Relaxed structures from a DFT study of the reaction SiHCl* → SiCl* + H* (decomposition of an adsorbed fragment; the group's H moves to a surface Si atom that is bonded to its site) bridging neighbouring atoms of two dimers in one row (Si and Si) on otherwise clean Si(001)-2×1

They can include metastable forms and reference structures, such as a clean host or a free molecule. Learned potentials proposed many of the starting structures, and made any amorphous part.

A slab (ClH35Si113), relaxed in r2SCAN+rVV10 with the first 64 atoms held:
149
Lattice="15.3748 0 0 0 15.3748 0 0 0 25" pbc="T T F"
H 1.922 0.789 6
H 5.766 0.789 6
H 9.609 0.789 6
H 13.453 0.789 6
H 1.922 3.055 6
H 5.766 3.055 6
H 9.609 3.055 6
H 13.453 3.055 6
H 1.922 4.633 6
H 5.766 4.633 6
H 9.609 4.633 6
H 13.453 4.633 6
H 1.922 6.899 6
H 5.766 6.899 6
H 9.609 6.899 6
H 13.453 6.899 6
H 1.922 8.476 6
H 5.766 8.476 6
H 9.609 8.476 6
H 13.453 8.476 6
H 1.922 10.742 6
H 5.766 10.742 6
H 9.609 10.742 6
H 13.453 10.742 6
H 1.922 12.32 6
H 5.766 12.32 6
H 9.609 12.32 6
H 13.453 12.32 6
H 1.922 14.586 6
H 5.766 14.586 6
H 9.609 14.586 6
H 13.453 14.586 6
Si 1.922 1.922 6.968
Si 5.766 1.922 6.968
Si 9.609 1.922 6.968
Si 13.453 1.922 6.968
Si 1.922 5.766 6.968
Si 5.766 5.766 6.968
Si 9.609 5.766 6.968
Si 13.453 5.766 6.968
Si 1.922 9.609 6.968
Si 5.766 9.609 6.968
Si 9.609 9.609 6.968
Si 13.453 9.609 6.968
Si 1.922 13.453 6.968
Si 5.766 13.453 6.968
Si 9.609 13.453 6.968
Si 13.453 13.453 6.968
Si 0 1.922 8.327
Si 3.844 1.922 8.327
Si 7.687 1.922 8.327
Si 11.531 1.922 8.327
Si 0 5.766 8.327
Si 3.844 5.766 8.327
Si 7.687 5.766 8.327
Si 11.531 5.766 8.327
Si 0 9.609 8.327
Si 3.844 9.609 8.327
Si 7.687 9.609 8.327
Si 11.531 9.609 8.327
Si 0 13.453 8.327
Si 3.844 13.453 8.327
Si 7.687 13.453 8.327
Si 11.531 13.453 8.327
Si 15.307 0.001 9.681
Si 3.906 3.846 9.689
Si 7.67 3.846 9.695
Si 15.347 3.844 9.691
Si 11.568 3.851 9.705
Si 3.859 7.681 9.677
Si 7.634 7.685 9.676
Si 11.573 7.673 9.665
Si 15.323 7.683 9.676
Si 3.899 11.539 9.672
Si 7.665 11.535 9.675
Si 11.606 11.543 9.666
Si 15.364 11.534 9.681
Si 3.868 15.372 9.695
Si 7.629 15.37 9.697
Si 11.526 15.368 9.702
Si 1.888 0.004 10.938
Si 1.947 3.845 10.942
Si 1.897 7.688 10.94
Si 9.61 7.653 10.902
Si 1.954 11.537 10.941
Si 9.648 11.56 10.9
Si 9.612 3.864 10.996
Si 9.564 15.345 10.998
Si 13.417 0.005 11.139
Si 5.737 7.675 11.121
Si 13.443 7.673 11.126
Si 13.487 11.537 11.127
Si 5.778 11.551 11.119
Si 5.796 3.848 11.157
Si 13.465 3.848 11.155
Si 5.748 15.363 11.168
Si 9.71 9.607 12.114
Si 1.918 1.923 12.268
Si 9.592 1.916 12.297
Si 1.916 5.768 12.269
Si 9.595 5.803 12.331
Si 1.943 9.613 12.264
Si 9.544 13.403 12.332
Si 1.913 13.46 12.267
Si 5.745 9.614 12.474
Si 13.496 9.604 12.506
Si 13.452 13.456 12.54
Si 5.761 1.922 12.565
Si 13.442 1.92 12.561
Si 5.761 5.779 12.57
Si 13.437 5.77 12.567
Si 5.775 13.435 12.591
Si 7.869 9.614 13.48
Si 11.454 9.601 13.686
Si 0.103 1.818 13.804
Si 7.782 1.818 13.834
Si 3.729 2.031 13.81
Si 11.413 2.019 13.826
Si 3.728 5.662 13.806
Si 11.398 5.729 13.826
Si 0.101 5.88 13.806
Si 0.122 9.498 13.786
Si 3.758 9.722 13.801
Si 3.725 13.349 13.804
Si 11.418 13.392 13.789
Si 0.097 13.572 13.802
Si 7.76 5.878 13.894
Si 7.78 13.428 13.925
Si 2.845 0.002 14.544
Si 0.986 3.85 14.538
Si 2.862 7.698 14.538
Si 0.981 11.537 14.515
Si 10.49 0.007 14.567
Si 8.689 3.841 14.59
Si 10.854 7.728 14.957
Si 8.46 7.906 14.982
Si 8.386 11.334 14.99
Si 10.786 11.45 14.969
Si 10.908 3.866 15.227
Si 3.193 11.534 15.247
Si 0.619 0.006 15.267
Si 3.209 3.848 15.267
Si 0.635 7.696 15.262
Si 8.283 15.348 15.254
H 11.353 11.419 16.349
H 11.381 7.81 16.351
Si 7.826 9.59 16.578
Cl 5.779 9.502 16.9
H 8.444 9.598 17.933

A slab (ClH33Si113), relaxed in r2SCAN+rVV10 with the first 64 atoms held:
147
Lattice="15.3748 0 0 0 15.3748 0 0 0 25" pbc="T T F"
H 1.922 0.789 6
H 5.766 0.789 6
H 9.609 0.789 6
H 13.453 0.789 6
H 1.922 3.055 6
H 5.766 3.055 6
H 9.609 3.055 6
H 13.453 3.055 6
H 1.922 4.633 6
H 5.766 4.633 6
H 9.609 4.633 6
H 13.453 4.633 6
H 1.922 6.899 6
H 5.766 6.899 6
H 9.609 6.899 6
H 13.453 6.899 6
H 1.922 8.476 6
H 5.766 8.476 6
H 9.609 8.476 6
H 13.453 8.476 6
H 1.922 10.742 6
H 5.766 10.742 6
H 9.609 10.742 6
H 13.453 10.742 6
H 1.922 12.32 6
H 5.766 12.32 6
H 9.609 12.32 6
H 13.453 12.32 6
H 1.922 14.586 6
H 5.766 14.586 6
H 9.609 14.586 6
H 13.453 14.586 6
Si 1.922 1.922 6.968
Si 5.766 1.922 6.968
Si 9.609 1.922 6.968
Si 13.453 1.922 6.968
Si 1.922 5.766 6.968
Si 5.766 5.766 6.968
Si 9.609 5.766 6.968
Si 13.453 5.766 6.968
Si 1.922 9.609 6.968
Si 5.766 9.609 6.968
Si 9.609 9.609 6.968
Si 13.453 9.609 6.968
Si 1.922 13.453 6.968
Si 5.766 13.453 6.968
Si 9.609 13.453 6.968
Si 13.453 13.453 6.968
Si 0 1.922 8.327
Si 3.844 1.922 8.327
Si 7.687 1.922 8.327
Si 11.531 1.922 8.327
Si 0 5.766 8.327
Si 3.844 5.766 8.327
Si 7.687 5.766 8.327
Si 11.531 5.766 8.327
Si 0 9.609 8.327
Si 3.844 9.609 8.327
Si 7.687 9.609 8.327
Si 11.531 9.609 8.327
Si 0 13.453 8.327
Si 3.844 13.453 8.327
Si 7.687 13.453 8.327
Si 11.531 13.453 8.327
Si 15.308 0.001 9.679
Si 3.906 3.845 9.688
Si 7.667 3.847 9.694
Si 15.348 3.844 9.69
Si 11.565 3.852 9.706
Si 3.859 7.68 9.676
Si 7.638 7.686 9.68
Si 11.572 7.674 9.666
Si 15.324 7.683 9.675
Si 3.899 11.54 9.67
Si 7.668 11.536 9.679
Si 11.604 11.543 9.668
Si 15.366 11.535 9.68
Si 3.868 15.372 9.695
Si 7.626 15.37 9.695
Si 11.524 15.367 9.701
Si 1.888 0.004 10.936
Si 1.946 3.845 10.942
Si 1.898 7.688 10.939
Si 9.614 7.658 10.912
Si 1.955 11.536 10.94
Si 9.651 11.567 10.913
Si 9.607 3.867 10.997
Si 9.56 15.346 10.994
Si 13.418 0.005 11.134
Si 5.736 7.673 11.119
Si 13.444 7.67 11.124
Si 13.488 11.537 11.125
Si 5.777 11.554 11.118
Si 5.794 3.846 11.156
Si 13.466 3.845 11.151
Si 5.747 15.362 11.167
Si 9.706 9.613 12.129
Si 1.914 1.923 12.268
Si 9.584 1.918 12.289
Si 1.917 5.768 12.268
Si 9.591 5.807 12.339
Si 1.944 9.612 12.263
Si 9.542 13.411 12.346
Si 1.914 13.46 12.265
Si 5.736 9.614 12.467
Si 13.507 9.602 12.501
Si 13.463 13.457 12.534
Si 5.76 1.92 12.565
Si 13.443 1.917 12.557
Si 5.759 5.776 12.568
Si 13.445 5.766 12.562
Si 5.775 13.436 12.594
Si 7.852 9.616 13.479
Si 11.479 9.596 13.694
Si 0.1 1.816 13.806
Si 7.78 1.809 13.834
Si 3.727 2.03 13.807
Si 11.408 2.005 13.807
Si 3.728 5.66 13.806
Si 11.412 5.705 13.821
Si 0.105 5.879 13.806
Si 0.127 9.495 13.787
Si 3.756 9.721 13.801
Si 3.724 13.349 13.803
Si 11.439 13.398 13.793
Si 0.101 13.572 13.802
Si 7.755 5.876 13.896
Si 7.775 13.433 13.933
Si 2.843 0.002 14.543
Si 0.985 3.847 14.537
Si 2.864 7.696 14.538
Si 0.98 11.535 14.516
Si 8.68 3.835 14.584
Si 10.49 15.371 14.565
Si 10.832 7.71 14.888
Si 10.766 11.457 14.908
Si 8.455 7.905 14.976
Si 8.375 11.336 14.987
Si 10.901 3.845 15.212
Si 3.192 11.533 15.246
Si 0.617 0.005 15.271
Si 3.208 3.845 15.266
Si 0.637 7.694 15.265
Si 8.282 15.347 15.271
Si 7.84 9.589 16.579
Cl 5.792 9.498 16.899
H 8.459 9.597 17.935

A slab (ClH35Si113), relaxed in r2SCAN+rVV10 with the first 64 atoms held:
149
Lattice="15.3748 0 0 0 15.3748 0 0 0 25" pbc="T T F"
H 1.922 0.789 6
H 5.766 0.789 6
H 9.609 0.789 6
H 13.453 0.789 6
H 1.922 3.055 6
H 5.766 3.055 6
H 9.609 3.055 6
H 13.453 3.055 6
H 1.922 4.633 6
H 5.766 4.633 6
H 9.609 4.633 6
H 13.453 4.633 6
H 1.922 6.899 6
H 5.766 6.899 6
H 9.609 6.899 6
H 13.453 6.899 6
H 1.922 8.476 6
H 5.766 8.476 6
H 9.609 8.476 6
H 13.453 8.476 6
H 1.922 10.742 6
H 5.766 10.742 6
H 9.609 10.742 6
H 13.453 10.742 6
H 1.922 12.32 6
H 5.766 12.32 6
H 9.609 12.32 6
H 13.453 12.32 6
H 1.922 14.586 6
H 5.766 14.586 6
H 9.609 14.586 6
H 13.453 14.586 6
Si 1.922 1.922 6.968
Si 5.766 1.922 6.968
Si 9.609 1.922 6.968
Si 13.453 1.922 6.968
Si 1.922 5.766 6.968
Si 5.766 5.766 6.968
Si 9.609 5.766 6.968
Si 13.453 5.766 6.968
Si 1.922 9.609 6.968
Si 5.766 9.609 6.968
Si 9.609 9.609 6.968
Si 13.453 9.609 6.968
Si 1.922 13.453 6.968
Si 5.766 13.453 6.968
Si 9.609 13.453 6.968
Si 13.453 13.453 6.968
Si 0 1.922 8.327
Si 3.844 1.922 8.327
Si 7.687 1.922 8.327
Si 11.531 1.922 8.327
Si 0 5.766 8.327
Si 3.844 5.766 8.327
Si 7.687 5.766 8.327
Si 11.531 5.766 8.327
Si 0 9.609 8.327
Si 3.844 9.609 8.327
Si 7.687 9.609 8.327
Si 11.531 9.609 8.327
Si 0 13.453 8.327
Si 3.844 13.453 8.327
Si 7.687 13.453 8.327
Si 11.531 13.453 8.327
Si 15.308 0.001 9.681
Si 3.906 3.845 9.688
Si 7.669 3.846 9.695
Si 15.345 3.845 9.69
Si 11.567 3.852 9.704
Si 3.858 7.681 9.676
Si 7.635 7.686 9.676
Si 11.572 7.674 9.666
Si 15.322 7.684 9.677
Si 3.9 11.539 9.67
Si 7.667 11.535 9.676
Si 11.605 11.542 9.667
Si 15.364 11.533 9.681
Si 3.868 15.372 9.696
Si 7.63 15.371 9.696
Si 11.528 15.368 9.701
Si 1.888 0.002 10.939
Si 1.945 3.844 10.94
Si 1.897 7.687 10.941
Si 9.61 7.656 10.905
Si 1.956 11.533 10.939
Si 9.648 11.558 10.905
Si 9.611 3.864 10.995
Si 9.567 15.347 10.995
Si 13.419 0.004 11.139
Si 5.736 7.672 11.117
Si 13.442 7.675 11.13
Si 13.486 11.534 11.129
Si 5.778 11.555 11.116
Si 5.795 3.844 11.156
Si 13.463 3.851 11.154
Si 5.748 15.366 11.166
Si 9.717 9.606 12.127
Si 1.91 1.923 12.267
Si 9.591 1.918 12.297
Si 1.913 5.765 12.268
Si 9.595 5.803 12.329
Si 1.945 9.611 12.265
Si 9.551 13.408 12.328
Si 1.915 13.455 12.266
Si 5.744 9.614 12.465
Si 13.495 9.605 12.515
Si 13.456 13.452 12.539
Si 5.761 1.921 12.569
Si 13.44 1.922 12.557
Si 5.758 5.775 12.565
Si 13.431 5.773 12.57
Si 5.774 13.44 12.587
Si 7.863 9.618 13.476
Si 11.454 9.602 13.705
Si 0.095 1.819 13.805
Si 7.784 1.819 13.838
Si 3.722 2.03 13.805
Si 11.414 2.025 13.821
Si 3.726 5.656 13.803
Si 11.392 5.737 13.833
Si 0.097 5.879 13.805
Si 0.127 9.502 13.791
Si 3.764 9.72 13.8
Si 3.727 13.347 13.803
Si 11.424 13.393 13.789
Si 0.101 13.561 13.804
Si 7.755 5.881 13.885
Si 7.781 13.438 13.912
Si 2.835 -0.001 14.538
Si 0.98 3.849 14.54
Si 2.864 7.694 14.533
Si 0.997 11.533 14.532
Si 10.504 0.011 14.563
Si 8.69 3.847 14.589
Si 10.838 7.729 14.974
Si 8.444 7.902 14.984
Si 8.389 11.357 14.973
Si 10.784 11.458 14.978
Si 10.909 3.867 15.228
Si 0.611 0.002 15.264
Si 3.204 3.844 15.265
Si 0.64 7.694 15.258
Si 3.221 11.531 15.261
Si 8.3 15.348 15.253
H 6.115 9.595 16.246
H 11.362 7.803 16.37
Si 7.598 9.618 16.423
H 11.338 11.438 16.362
Cl 7.976 9.62 18.454

A slab (ClH33Si113), relaxed in r2SCAN+rVV10 with the first 64 atoms held:
147
Lattice="15.3748 0 0 0 15.3748 0 0 0 25" pbc="T T F"
H 1.922 0.789 6
H 5.766 0.789 6
H 9.609 0.789 6
H 13.453 0.789 6
H 1.922 3.055 6
H 5.766 3.055 6
H 9.609 3.055 6
H 13.453 3.055 6
H 1.922 4.633 6
H 5.766 4.633 6
H 9.609 4.633 6
H 13.453 4.633 6
H 1.922 6.899 6
H 5.766 6.899 6
H 9.609 6.899 6
H 13.453 6.899 6
H 1.922 8.476 6
H 5.766 8.476 6
H 9.609 8.476 6
H 13.453 8.476 6
H 1.922 10.742 6
H 5.766 10.742 6
H 9.609 10.742 6
H 13.453 10.742 6
H 1.922 12.32 6
H 5.766 12.32 6
H 9.609 12.32 6
H 13.453 12.32 6
H 1.922 14.586 6
H 5.766 14.586 6
H 9.609 14.586 6
H 13.453 14.586 6
Si 1.922 1.922 6.968
Si 5.766 1.922 6.968
Si 9.609 1.922 6.968
Si 13.453 1.922 6.968
Si 1.922 5.766 6.968
Si 5.766 5.766 6.968
Si 9.609 5.766 6.968
Si 13.453 5.766 6.968
Si 1.922 9.609 6.968
Si 5.766 9.609 6.968
Si 9.609 9.609 6.968
Si 13.453 9.609 6.968
Si 1.922 13.453 6.968
Si 5.766 13.453 6.968
Si 9.609 13.453 6.968
Si 13.453 13.453 6.968
Si 0 1.922 8.327
Si 3.844 1.922 8.327
Si 7.687 1.922 8.327
Si 11.531 1.922 8.327
Si 0 5.766 8.327
Si 3.844 5.766 8.327
Si 7.687 5.766 8.327
Si 11.531 5.766 8.327
Si 0 9.609 8.327
Si 3.844 9.609 8.327
Si 7.687 9.609 8.327
Si 11.531 9.609 8.327
Si 0 13.453 8.327
Si 3.844 13.453 8.327
Si 7.687 13.453 8.327
Si 11.531 13.453 8.327
Si 15.31 0.001 9.681
Si 3.904 3.845 9.687
Si 7.668 3.846 9.693
Si 15.345 3.844 9.69
Si 11.567 3.851 9.704
Si 3.856 7.68 9.675
Si 7.635 7.686 9.676
Si 11.571 7.675 9.667
Si 15.321 7.684 9.677
Si 3.9 11.539 9.67
Si 7.672 11.535 9.679
Si 11.604 11.542 9.669
Si 15.364 11.533 9.683
Si 3.867 15.372 9.694
Si 7.63 15.37 9.695
Si 11.528 15.368 9.702
Si 1.89 0.001 10.94
Si 1.945 3.843 10.939
Si 1.896 7.687 10.941
Si 9.609 7.656 10.906
Si 1.956 11.533 10.941
Si 9.653 11.561 10.917
Si 9.61 3.866 10.993
Si 9.566 15.349 10.995
Si 13.421 0.007 11.138
Si 5.734 7.671 11.114
Si 13.441 7.674 11.132
Si 13.485 11.536 11.132
Si 5.779 11.554 11.115
Si 5.793 3.844 11.151
Si 13.464 3.849 11.154
Si 5.747 15.366 11.161
Si 9.712 9.606 12.133
Si 1.915 1.922 12.268
Si 9.591 1.921 12.293
Si 1.912 5.764 12.267
Si 9.594 5.803 12.328
Si 1.945 9.61 12.267
Si 9.551 13.412 12.341
Si 1.92 13.454 12.267
Si 5.739 9.611 12.462
Si 13.496 9.605 12.518
Si 13.468 13.458 12.54
Si 5.762 1.922 12.563
Si 13.442 1.921 12.56
Si 5.755 5.774 12.56
Si 13.433 5.77 12.569
Si 5.773 13.441 12.581
Si 7.853 9.613 13.478
Si 11.456 9.592 13.715
Si 0.101 1.816 13.805
Si 7.783 1.817 13.831
Si 3.729 2.03 13.805
Si 11.41 2.022 13.819
Si 3.725 5.655 13.8
Si 11.393 5.729 13.83
Si 0.099 5.876 13.805
Si 0.128 9.501 13.795
Si 3.765 9.717 13.803
Si 3.732 13.344 13.803
Si 11.443 13.412 13.798
Si 0.111 13.562 13.809
Si 7.75 5.875 13.878
Si 7.771 13.449 13.911
Si 2.851 -0.002 14.542
Si 0.984 3.847 14.538
Si 2.864 7.692 14.534
Si 1 11.531 14.537
Si 10.494 0.013 14.569
Si 8.686 3.843 14.584
Si 10.759 11.472 14.914
Si 10.838 7.715 14.978
Si 8.435 7.899 14.969
Si 8.369 11.362 14.952
Si 10.904 3.864 15.228
Si 0.626 0.003 15.266
Si 3.208 3.844 15.265
Si 0.64 7.691 15.26
Si 3.227 11.528 15.262
Si 8.283 15.353 15.262
H 11.346 7.784 16.379
Si 7.654 9.617 16.426
Cl 8.193 9.62 18.429

A slab (ClH33Si113), relaxed in r2SCAN+rVV10 with the first 64 atoms held:
147
Lattice="15.3748 0 0 0 15.3748 0 0 0 25" pbc="T T F"
H 1.922 0.789 6
H 5.766 0.789 6
H 9.609 0.789 6
H 13.453 0.789 6
H 1.922 3.055 6
H 5.766 3.055 6
H 9.609 3.055 6
H 13.453 3.055 6
H 1.922 4.633 6
H 5.766 4.633 6
H 9.609 4.633 6
H 13.453 4.633 6
H 1.922 6.899 6
H 5.766 6.899 6
H 9.609 6.899 6
H 13.453 6.899 6
H 1.922 8.476 6
H 5.766 8.476 6
H 9.609 8.476 6
H 13.453 8.476 6
H 1.922 10.742 6
H 5.766 10.742 6
H 9.609 10.742 6
H 13.453 10.742 6
H 1.922 12.32 6
H 5.766 12.32 6
H 9.609 12.32 6
H 13.453 12.32 6
H 1.922 14.586 6
H 5.766 14.586 6
H 9.609 14.586 6
H 13.453 14.586 6
Si 1.922 1.922 6.968
Si 5.766 1.922 6.968
Si 9.609 1.922 6.968
Si 13.453 1.922 6.968
Si 1.922 5.766 6.968
Si 5.766 5.766 6.968
Si 9.609 5.766 6.968
Si 13.453 5.766 6.968
Si 1.922 9.609 6.968
Si 5.766 9.609 6.968
Si 9.609 9.609 6.968
Si 13.453 9.609 6.968
Si 1.922 13.453 6.968
Si 5.766 13.453 6.968
Si 9.609 13.453 6.968
Si 13.453 13.453 6.968
Si 0 1.922 8.327
Si 3.844 1.922 8.327
Si 7.687 1.922 8.327
Si 11.531 1.922 8.327
Si 0 5.766 8.327
Si 3.844 5.766 8.327
Si 7.687 5.766 8.327
Si 11.531 5.766 8.327
Si 0 9.609 8.327
Si 3.844 9.609 8.327
Si 7.687 9.609 8.327
Si 11.531 9.609 8.327
Si 0 13.453 8.327
Si 3.844 13.453 8.327
Si 7.687 13.453 8.327
Si 11.531 13.453 8.327
Si 3.873 0 9.696
Si 15.32 0.001 9.674
Si 3.899 3.847 9.684
Si 7.651 3.847 9.685
Si 11.558 3.848 9.705
Si 15.342 3.843 9.692
Si 3.872 7.681 9.684
Si 7.654 7.685 9.692
Si 11.581 7.682 9.669
Si 15.334 7.685 9.669
Si 3.882 11.535 9.667
Si 7.655 11.53 9.672
Si 11.585 11.537 9.681
Si 15.342 11.535 9.685
Si 7.646 15.372 9.698
Si 11.551 15.369 9.689
Si 1.895 0.006 10.939
Si 1.943 3.848 10.941
Si 1.905 7.687 10.939
Si 9.631 7.658 10.935
Si 1.937 11.538 10.935
Si 9.615 11.532 10.926
Si 9.586 3.859 10.977
Si 9.598 15.355 10.98
Si 13.44 0.002 11.127
Si 5.781 3.857 11.149
Si 5.754 7.667 11.137
Si 13.461 7.681 11.115
Si 5.765 11.539 11.104
Si 13.466 11.536 11.148
Si 5.762 0.007 11.162
Si 13.456 3.845 11.153
Si 9.76 9.596 12.195
Si 1.919 1.926 12.269
Si 9.602 1.92 12.283
Si 1.926 5.769 12.272
Si 9.599 5.778 12.327
Si 1.932 9.616 12.255
Si 9.611 13.414 12.304
Si 1.905 13.458 12.262
Si 13.449 1.912 12.549
Si 13.456 5.776 12.543
Si 5.72 9.616 12.485
Si 13.477 9.594 12.521
Si 5.734 13.434 12.547
Si 13.436 13.47 12.547
Si 5.767 1.939 12.565
Si 5.785 5.772 12.591
Si 7.842 9.594 13.528
Si 0.102 1.817 13.802
Si 11.42 1.834 13.802
Si 3.733 2.043 13.808
Si 7.793 2.053 13.825
Si 3.74 5.66 13.81
Si 0.106 5.885 13.8
Si 11.449 5.907 13.817
Si 0.115 9.496 13.781
Si 11.478 9.504 13.775
Si 3.73 9.727 13.801
Si 3.712 13.347 13.801
Si 7.749 13.389 13.828
Si 11.408 13.501 13.809
Si 0.087 13.578 13.796
Si 7.812 5.735 13.884
Si 2.852 0.012 14.535
Si 0.977 3.852 14.536
Si 10.569 3.882 14.541
Si 2.857 7.691 14.537
Si 0.96 11.54 14.508
Si 8.697 0.03 14.571
Si 8.669 7.75 14.859
Si 8.542 11.423 14.897
Si 10.937 11.478 14.933
Si 3.172 11.537 15.25
Si 10.911 15.363 15.212
Si 0.629 0.005 15.261
Si 3.2 3.851 15.268
Si 8.353 3.867 15.26
Si 0.634 7.698 15.261
Si 11.034 7.73 15.295
Si 7.789 9.543 16.113
H 11.366 11.463 16.363
Cl 5.786 9.498 16.64

A slab (ClH33Si113), relaxed in r2SCAN+rVV10 with the first 64 atoms held:
147
Lattice="15.3748 0 0 0 15.3748 0 0 0 25" pbc="T T F"
H 1.922 0.789 6
H 5.766 0.789 6
H 9.609 0.789 6
H 13.453 0.789 6
H 1.922 3.055 6
H 5.766 3.055 6
H 9.609 3.055 6
H 13.453 3.055 6
H 1.922 4.633 6
H 5.766 4.633 6
H 9.609 4.633 6
H 13.453 4.633 6
H 1.922 6.899 6
H 5.766 6.899 6
H 9.609 6.899 6
H 13.453 6.899 6
H 1.922 8.476 6
H 5.766 8.476 6
H 9.609 8.476 6
H 13.453 8.476 6
H 1.922 10.742 6
H 5.766 10.742 6
H 9.609 10.742 6
H 13.453 10.742 6
H 1.922 12.32 6
H 5.766 12.32 6
H 9.609 12.32 6
H 13.453 12.32 6
H 1.922 14.586 6
H 5.766 14.586 6
H 9.609 14.586 6
H 13.453 14.586 6
Si 1.922 1.922 6.968
Si 5.766 1.922 6.968
Si 9.609 1.922 6.968
Si 13.453 1.922 6.968
Si 1.922 5.766 6.968
Si 5.766 5.766 6.968
Si 9.609 5.766 6.968
Si 13.453 5.766 6.968
Si 1.922 9.609 6.968
Si 5.766 9.609 6.968
Si 9.609 9.609 6.968
Si 13.453 9.609 6.968
Si 1.922 13.453 6.968
Si 5.766 13.453 6.968
Si 9.609 13.453 6.968
Si 13.453 13.453 6.968
Si 0 1.922 8.327
Si 3.844 1.922 8.327
Si 7.687 1.922 8.327
Si 11.531 1.922 8.327
Si 0 5.766 8.327
Si 3.844 5.766 8.327
Si 7.687 5.766 8.327
Si 11.531 5.766 8.327
Si 0 9.609 8.327
Si 3.844 9.609 8.327
Si 7.687 9.609 8.327
Si 11.531 9.609 8.327
Si 0 13.453 8.327
Si 3.844 13.453 8.327
Si 7.687 13.453 8.327
Si 11.531 13.453 8.327
Si 3.875 0.001 9.686
Si 15.336 0.002 9.666
Si 3.883 3.848 9.687
Si 7.635 3.847 9.687
Si 11.556 3.847 9.707
Si 15.345 3.842 9.692
Si 3.863 7.682 9.686
Si 7.646 7.69 9.7
Si 11.588 7.684 9.67
Si 15.348 7.684 9.665
Si 3.87 11.534 9.669
Si 7.64 11.529 9.674
Si 11.59 11.537 9.68
Si 15.356 11.535 9.685
Si 7.644 15.368 9.699
Si 11.564 15.368 9.686
Si 1.907 0.005 10.935
Si 9.637 7.656 10.936
Si 9.612 11.53 10.914
Si 1.933 3.856 10.959
Si 9.576 3.856 10.971
Si 1.903 7.684 10.954
Si 1.935 11.519 10.96
Si 9.611 15.362 10.971
Si 13.458 0.015 11.114
Si 13.457 3.846 11.149
Si 5.742 7.666 11.143
Si 13.474 7.67 11.105
Si 5.749 11.53 11.111
Si 13.474 11.535 11.138
Si 5.757 0.013 11.155
Si 5.763 3.868 11.151
Si 9.725 9.61 12.21
Si 1.916 1.92 12.264
Si 9.596 1.916 12.291
Si 1.931 5.768 12.288
Si 9.585 5.778 12.328
Si 1.945 9.603 12.284
Si 9.594 13.403 12.3
Si 1.91 13.461 12.254
Si 13.47 1.915 12.548
Si 13.481 5.772 12.541
Si 5.656 9.609 12.502
Si 13.537 9.589 12.497
Si 5.702 13.44 12.531
Si 13.493 13.48 12.519
Si 5.743 1.944 12.557
Si 5.731 5.776 12.603
Si 7.784 9.593 13.524
Si 11.544 9.437 13.749
Si 0.116 1.819 13.806
Si 11.433 1.84 13.79
Si 3.721 2.047 13.812
Si 7.765 2.072 13.821
Si 3.688 5.741 13.826
Si 0.112 5.903 13.817
Si 11.457 5.889 13.792
Si 0.132 9.461 13.811
Si 3.686 9.633 13.845
Si 3.701 13.349 13.807
Si 7.716 13.426 13.802
Si 0.117 13.574 13.801
Si 11.475 13.591 13.778
Si 7.776 5.741 13.863
Si 2.849 0.016 14.539
Si 0.983 3.868 14.522
Si 10.562 3.88 14.534
Si 0.962 11.515 14.497
Si 10.823 11.491 14.481
Si 8.665 0.057 14.565
Si 8.623 7.758 14.843
Si 8.5 11.455 14.855
Si 3.055 7.679 15.024
Si 10.896 0.014 15.228
Si 3.198 3.875 15.229
Si 8.344 3.883 15.25
Si 3.168 11.517 15.212
Si 0.627 0.007 15.269
Si 0.628 7.683 15.311
Si 11.001 7.704 15.277
Si 7.852 9.585 16.136
H 3.689 7.663 16.375
Cl 5.89 9.713 16.743
